Relaxed surfaces of WBeO4 (P3121)

Miller indices refer to the conventional cell with roughly a = 5.2 Å, c = 11.5 Å. A slab's termination, or an adsorbate's site, needn't be the most stable one. Unless it was free, the lattice is the bulk crystal's, which may come from another functional.

A (11-24) slab (18 Be, 72 O and 18 W atoms), relaxed in r2SCAN with the first 48 atoms held:
108
Lattice="8.946 0 0 0 15.3467 0 0 0 28.271" pbc="T T F"
W 6.875 5.722 11.596
O 6.336 7.412 11.636
Be 6.865 13.399 11.592
O 6.315 14.926 11.665
O 7.672 9.728 11.756
O 7.773 2.072 11.883
O 3.905 3.862 12.58
O 1.173 2.98 12.71
O 1.274 10.782 12.715
O 3.783 11.577 12.681
O 0.568 0.381 12.903
Be 2.081 7.125 12.865
O 0.69 7.95 12.871
W 2.071 14.794 12.869
Be 0 1.901 12.984
W 0 9.582 12.975
O 7.083 12.857 13.1
O 7.104 5.17 13.261
W 2.402 3.984 13.506
O 1.863 5.674 13.546
Be 2.392 11.661 13.502
O 1.842 13.188 13.575
O 3.199 7.99 13.666
O 3.3 0.334 13.793
O 8.378 2.124 14.49
O 5.646 1.242 14.62
O 5.747 9.044 14.625
O 8.256 9.839 14.59
Be 6.554 5.386 14.775
O 5.163 6.211 14.781
W 6.544 13.056 14.779
O 5.041 13.989 14.813
Be 4.473 0.163 14.894
W 4.473 7.844 14.885
O 2.61 11.119 15.009
O 2.631 3.432 15.171
W 6.875 2.245 15.416
Be 6.865 9.922 15.411
O 6.336 3.936 15.456
O 6.315 11.449 15.485
O 7.672 6.251 15.575
O 7.773 13.942 15.703
O 3.905 0.386 16.4
O 1.274 7.306 16.535
O 3.783 8.101 16.5
O 1.173 14.851 16.53
Be 2.081 3.648 16.685
W 2.071 11.318 16.689
O 2.769 3.017 7.353
O 7.661 13.127 7.931
W 2.168 2.967 8.944
O 1.292 6.314 8.911
O 4.062 7.164 8.923
O 1.247 14.191 8.862
O 0.546 3.78 9.018
O 0.632 11.31 8.99
W 8.877 12.983 9.112
O 7.235 0.926 9.343
Be 0.356 5.218 9.438
Be 1.903 10.605 9.376
O 2.096 1.263 9.517
O 2.016 9.1 9.537
W 2.54 7.375 9.67
O 3.149 11.458 9.827
Be 2.02 15.132 9.774
O 3.258 3.907 10.009
O 8.357 5.593 10.621
O 5.055 2.158 10.831
O 5.689 12.514 10.807
O 8.202 13.206 10.754
W 6.571 1.181 10.903
O 5.628 4.756 10.854
Be 4.443 3.6 11.029
O 5.137 9.686 10.994
W 4.43 11.332 11.056
O 2.566 14.6 11.158
O 2.668 6.952 11.396
Be 6.383 8.92 11.405
O 0.641 4.473 16.645
O 0.593 12.249 16.713
W 8.927 6.088 16.794
Be 0.006 13.839 16.846
Be 2.314 8.33 16.934
O 7.063 9.32 16.875
O 7.093 1.691 17.095
W 2.397 0.54 17.349
O 1.88 2.266 17.41
O 1.832 9.693 17.409
O 3.141 4.608 17.469
O 3.322 12.189 17.597
O 8.347 13.973 18.302
Be 6.217 1.67 18.401
O 8.155 6.275 18.387
Be 4.654 12.019 18.39
O 5.215 2.809 18.558
W 6.664 9.683 18.584
O 5.089 10.563 18.644
O 5.586 5.735 18.716
O 5.556 13.177 18.682
W 4.372 4.387 18.751
O 2.687 15.33 18.94
Be 6.744 6.671 18.97
O 7.887 10.686 19.225
O 6.428 0.554 19.392
W 6.922 14.16 19.356
O 6.593 8.106 19.467
O 3.585 4.415 20.261
O 7.309 13.67 20.938

A (10-10) slab (9 Be, 36 O and 9 W atoms), relaxed in r2SCAN with the first 34 atoms held:
54
Lattice="5.165 0 0 0 11.3496 0 0 0 31.4966" pbc="T T F"
O 0.784 3.07 11.843
O 0.83 8.844 11.965
O 4.056 1.277 12.448
O 3.973 6.854 12.549
O 2.99 4.496 13.117
O 2.861 10.072 13.138
W 1.387 3.783 13.346
Be 1.381 9.458 13.356
W 3.969 0 13.677
Be 3.964 5.675 13.668
O 0.279 5.061 13.886
O 0.408 10.637 13.907
O 1.391 8.279 14.474
O 1.474 2.506 14.576
O 3.413 6.289 15.058
O 3.366 0.713 15.181
Be 2.403 1.892 15.748
W 2.391 7.566 15.748
O 3.366 3.07 16.316
O 3.413 8.844 16.438
O 1.474 1.277 16.921
O 1.391 6.854 17.022
O 0.408 4.496 17.59
O 0.279 10.072 17.611
W 3.969 3.783 17.819
Be 3.964 9.458 17.829
Be 1.381 5.675 18.141
W 1.387 0 18.15
O 2.861 5.061 18.359
O 2.99 10.637 18.38
O 3.973 8.279 18.947
O 4.056 2.506 19.049
O 0.83 6.289 19.531
O 0.784 0.713 19.654
O 3.426 3.078 7.323
O 0.422 4.533 8.495
W 3.984 3.768 8.77
O 2.847 5.03 9.355
Be 1.355 5.375 9.391
O 4.098 2.471 10.043
O 3.901 8.324 10.111
O 0.789 6.299 10.45
W 4.949 7.588 11.242
Be 4.691 2.234 11.396
Be 4.691 1.549 20.1
W 4.949 7.545 20.255
O 0.789 8.834 21.046
O 3.901 6.808 21.386
O 4.098 1.313 21.454
Be 1.355 9.758 22.106
O 2.847 10.103 22.142
W 3.984 0.015 22.727
O 0.422 10.6 23.002
O 3.426 0.705 24.174

A (01-12) slab (9 Be, 36 O and 9 W atoms), relaxed in r2SCAN:
54
Lattice="5.165 0 0 0 14.4515 0 0 0 26.1894" pbc="T T F"
O 1.501 1.354 7.436
O 1.232 11.188 8.372
W 1.372 1.373 9.135
O 0.856 5.62 9.259
O 3.208 13.044 9.276
O 3.053 7.575 9.402
O 0.265 0.065 9.645
O 0.718 3.002 9.644
Be 4.005 8.807 9.637
W 2.309 11.556 9.648
O 3 1.131 9.841
Be 0.109 4.335 9.789
O 0.325 8.407 9.821
O 3.472 10.164 9.883
W 1.472 7.079 10.053
Be 3.905 14.267 10.057
O 4.091 4.622 10.774
O 1.39 11.717 11.174
O 3.887 13.91 11.696
O 1.593 6.75 11.782
W 3.955 4.252 12.534
O 0.76 1.215 12.715
Be 1.355 11.56 12.734
O 2.813 2.947 12.823
O 3.428 8.318 12.803
O 0.379 3.804 13.122
Be 2.523 7.023 13.095
O 0.379 10.243 13.067
W 4.906 14.249 13.095
O 3.428 5.729 13.386
O 2.813 11.1 13.367
Be 1.355 2.487 13.456
O 0.76 12.832 13.474
W 3.955 9.795 13.655
O 1.593 7.297 14.407
O 3.887 0.137 14.493
O 1.39 2.33 15.015
O 4.091 9.425 15.415
W 1.472 6.968 16.136
Be 3.905 14.232 16.132
O 3.472 3.883 16.307
O 3 12.916 16.348
O 0.325 5.64 16.368
Be 0.109 9.712 16.4
W 2.309 2.491 16.542
O 0.718 11.045 16.545
O 0.265 13.982 16.545
Be 4.005 5.24 16.552
O 3.053 6.472 16.788
O 3.208 1.003 16.913
O 0.856 8.427 16.931
W 1.372 12.674 17.055
O 1.232 2.859 17.817
O 1.501 12.693 18.754

A (10-12) slab (9 Be, 36 O and 9 W atoms), relaxed in r2SCAN:
54
Lattice="5.165 0 0 0 14.4515 0 0 0 26.4407" pbc="T T F"
O 3.518 2.268 7.452
W 4.078 1.83 9
O 3.817 5.436 8.958
O 1.618 7.331 9.116
O 4.159 14.447 9.091
O 0.537 2.507 9.275
Be 1.037 8.681 9.287
O 4.709 9.049 9.449
O 1.959 9.925 9.561
O 4.077 11.882 9.792
Be 4.74 13.313 9.837
W 2.57 6.017 9.965
W 3.599 10.224 10.185
O 2.966 2.418 10.277
Be 1.501 3.032 10.43
O 1.545 4.656 10.442
O 0.84 13.391 10.743
O 3.301 6.767 11.443
O 0.877 2.593 11.906
O 3.6 10.047 11.934
W 1.524 13.371 12.39
O 3.114 14.151 12.393
O 4.013 4.543 12.679
Be 4 6.132 12.725
O 1.747 11.666 12.847
O 0.375 6.693 12.934
W 5.013 3.173 13.22
Be 2.649 10.399 13.22
O 0.375 14.105 13.507
O 1.747 9.132 13.594
Be 4 0.215 13.716
O 4.013 1.804 13.761
O 3.114 6.648 14.048
W 1.524 7.427 14.051
O 0.877 3.754 14.535
O 3.6 10.751 14.507
O 3.301 14.032 14.998
O 0.84 7.407 15.698
O 1.545 1.69 15.998
Be 1.501 3.314 16.011
O 2.966 3.929 16.164
W 3.599 10.575 16.256
W 2.57 0.33 16.476
Be 4.74 7.485 16.603
O 4.077 8.917 16.648
O 1.959 10.873 16.88
O 4.709 11.749 16.992
O 0.537 3.84 17.165
Be 1.037 12.117 17.154
O 4.159 6.351 17.349
O 1.618 13.468 17.324
W 4.078 4.517 17.441
O 3.817 0.911 17.483
O 3.518 4.079 18.989
